Relaxed structures from a DFT study of these cases:
- a bilayer of α-In2Se3 (fourfold side down) on α-In2Se3 (fourfold side up) in AcBbA BcCaB stacking; sites lettered from the bottom, anions in capitals
- a bilayer of α-In2Se3 (fourfold side down) on α-In2Se3 (fourfold side up) midway between AcBbA BcCaB and AcBbA CaAbC stacking; sites lettered from the bottom, anions in capitals
- a bilayer of α-In2Se3 (fourfold side down) on α-In2Se3 (fourfold side up) in AcBbA AbBcA stacking; sites lettered from the bottom, anions in capitals
- a bilayer of α-In2Se3 (fourfold side down) on α-In2Se3 (fourfold side up) sliding from AcBbA BcCaB to AcBbA CaAbC stacking; sites lettered from the bottom, anions in capitals
- a bilayer of α-In2Se3 (fourfold side down) on α-In2Se3 (fourfold side up) with its upper layer shifted 1/6 of the cell's long diagonal from AcBbA AbBcA stacking; sites lettered from the bottom, anions in capitals
- a bilayer of α-In2Se3 (fourfold side down) on α-In2Se3 (fourfold side up) with its upper layer shifted 5/12 of the cell's long diagonal from AcBbA AbBcA stacking; sites lettered from the bottom, anions in capitals

They can include metastable forms, forms that only their symmetry keeps from distorting, and reference structures, such as a clean host or a free molecule. Many lattices were held, and may come from another functional.

A free-standing sheet (4 In and 6 Se atoms), relaxed in r2SCAN+rVV10:
10
Lattice="3.4881 -2.0138 0 3.4881 2.0138 0 0 0 31" pbc="T T F"
Se 0 0 6.79
In 4.651 0 8.103
Se 2.325 0 9.79
In 2.325 0 12.299
Se 0 0 13.545
Se 0 0 17.455
In 2.325 0 18.701
Se 2.325 0 21.21
In 4.651 0 22.897
Se 0 0 24.21

A free-standing sheet (4 In and 6 Se atoms), relaxed in r2SCAN+rVV10 with the layers' lateral shift held:
10
Lattice="3.4881 -2.0138 0 3.4881 2.0138 0 0 0 31" pbc="T T F"
Se 0.224 0 7.073
In 4.889 0 8.386
Se 2.456 0 10.087
In 2.025 0 12.563
Se 6.684 0 13.808
Se 1.31 0 17.181
In 3.633 0 18.425
Se 3.43 0 20.927
In 5.695 0 22.618
Se 1.047 0 23.931

A free-standing sheet (4 In and 6 Se atoms), relaxed in r2SCAN+rVV10 with the layers' lateral shift held:
10
Lattice="3.4881 -2.0138 0 3.4881 2.0138 0 0 0 31" pbc="T T F"
Se 6.92 0 7.154
In 4.592 0 8.468
Se 2.294 0 10.155
In 2.4 0 12.662
Se 0.072 0 13.906
Se 2.847 0 17.094
In 5.174 0 18.337
Se 5.257 0 20.845
In 0.629 0 22.532
Se 2.953 0 23.846

A free-standing sheet (4 In and 6 Se atoms), relaxed in rev-vdW-DF2:
10
Lattice="3.5131 -2.0283 0 3.5131 2.0283 0 0 0 31" pbc="T T F"
Se 0 0 6.756
In 4.684 0 8.093
Se 2.342 0 9.777
In 2.342 0 12.316
Se 0 0 13.586
Se 0 0 17.414
In 2.342 0 18.684
Se 2.342 0 21.223
In 4.684 0 22.907
Se 0 0 24.244

A free-standing sheet (4 In and 6 Se atoms), relaxed in rev-vdW-DF2 with the layers' lateral shift held:
10
Lattice="3.5131 -2.0283 0 3.5131 2.0283 0 0 0 31" pbc="T T F"
Se 0.976 0 7.413
In 5.712 0 8.736
Se 2.892 0 10.628
In 1.05 0 12.57
Se 5.764 0 13.88
Se 1.143 0 16.877
In 3.484 0 18.143
Se 3.526 0 20.684
In 5.878 0 22.366
Se 1.193 0 23.703

A free-standing sheet (4 In and 6 Se atoms), relaxed in rev-vdW-DF2 with the layers' lateral shift held:
10
Lattice="3.5131 -2.0283 0 3.5131 2.0283 0 0 0 31" pbc="T T F"
Se 6.964 0 7.13
In 4.619 0 8.466
Se 2.306 0 10.151
In 2.426 0 12.687
Se 0.08 0 13.956
Se 2.866 0 17.044
In 5.211 0 18.312
Se 5.295 0 20.85
In 0.634 0 22.534
Se 2.974 0 23.87

A free-standing sheet (4 In and 6 Se atoms), relaxed in optB86b-vdW:
10
Lattice="3.505 -2.0236 0 3.505 2.0236 0 0 0 31" pbc="T T F"
Se 0 0 6.763
In 4.673 0 8.102
Se 2.337 0 9.785
In 2.337 0 12.322
Se 0 0 13.595
Se 0 0 17.405
In 2.337 0 18.678
Se 2.337 0 21.215
In 4.673 0 22.898
Se 0 0 24.237

A free-standing sheet (4 In and 6 Se atoms), relaxed in optB86b-vdW with the layers' lateral shift held:
10
Lattice="3.505 -2.0236 0 3.505 2.0236 0 0 0 31" pbc="T T F"
Se 0.98 0 7.416
In 5.703 0 8.741
Se 2.897 0 10.631
In 1.038 0 12.563
Se 5.739 0 13.877
Se 1.135 0 16.876
In 3.471 0 18.144
Se 3.52 0 20.682
In 5.869 0 22.364
Se 1.194 0 23.705

A free-standing sheet (4 In and 6 Se atoms), relaxed in optB86b-vdW:
10
Lattice="3.505 -2.0236 0 3.505 2.0236 0 0 0 31" pbc="T T F"
Se 0 0 7.152
In 4.673 0 8.491
Se 2.337 0 10.175
In 2.337 0 12.711
Se 0 0 13.984
Se 2.337 0 17.018
In 4.673 0 18.288
Se 4.673 0 20.825
In 0 0 22.509
Se 2.337 0 23.847

A free-standing sheet (4 In and 6 Se atoms), relaxed in optB86b-vdW with the layers' lateral shift held:
10
Lattice="3.505 -2.0236 0 3.505 2.0236 0 0 0 31" pbc="T T F"
Se 6.944 0 7.129
In 4.604 0 8.468
Se 2.297 0 10.152
In 2.426 0 12.686
Se 0.085 0 13.958
Se 2.854 0 17.042
In 5.194 0 18.313
Se 5.285 0 20.848
In 0.637 0 22.532
Se 2.971 0 23.871

A free-standing sheet (4 In and 6 Se atoms), relaxed in optB86b-vdW with the layers' lateral shift held:
10
Lattice="3.505 -2.0236 0 3.505 2.0236 0 0 0 31" pbc="T T F"
Se 7.002 0 7.086
In 4.665 0 8.425
Se 2.329 0 10.108
In 2.351 0 12.645
Se 0.01 0 13.916
Se 3.515 0 17.084
In 5.856 0 18.355
Se 5.834 0 20.892
In 1.16 0 22.575
Se 3.497 0 23.914

A free-standing sheet (4 In and 6 Se atoms), relaxed in LDA:
10
Lattice="3.4482 -1.9908 0 3.4482 1.9908 0 0 0 31" pbc="T T F"
Se 0 0 6.915
In 4.598 0 8.23
Se 2.299 0 9.876
In 2.299 0 12.374
Se 0 0 13.624
Se 0 0 17.376
In 2.299 0 18.626
Se 2.299 0 21.124
In 4.598 0 22.77
Se 0 0 24.085

A free-standing sheet (4 In and 6 Se atoms), relaxed in LDA with the layers' lateral shift held:
10
Lattice="3.4482 -1.9908 0 3.4482 1.9908 0 0 0 31" pbc="T T F"
Se 0.14 0 7.165
In 4.746 0 8.479
Se 2.384 0 10.131
In 2.111 0 12.616
Se 6.71 0 13.867
Se 1.267 0 17.129
In 3.562 0 18.379
Se 3.4 0 20.874
In 5.654 0 22.522
Se 1.059 0 23.837

A free-standing sheet (4 In and 6 Se atoms), relaxed in LDA with the layers' lateral shift held:
10
Lattice="3.4482 -1.9908 0 3.4482 1.9908 0 0 0 31" pbc="T T F"
Se 6.842 0 7.313
In 4.541 0 8.627
Se 2.266 0 10.274
In 2.372 0 12.771
Se 0.07 0 14.021
Se 2.82 0 16.98
In 5.123 0 18.229
Se 5.194 0 20.727
In 0.616 0 22.373
Se 2.913 0 23.687

A free-standing sheet (4 In and 6 Se atoms), relaxed in r2SCAN+rVV10 with the layers' lateral shift held:
10
Lattice="3.4881 -2.0138 0 3.4881 2.0138 0 0 0 31" pbc="T T F"
Se 3.472 1.918 7.089
In 4.633 -0.101 8.402
Se 2.313 -0.052 10.092
In 2.35 0.126 12.595
Se 3.509 -1.891 13.839
Se 3.509 0.38 17.161
In 5.838 0.378 18.405
Se 5.801 0.556 20.908
In 1.145 0.604 22.598
Se 3.472 0.599 23.911
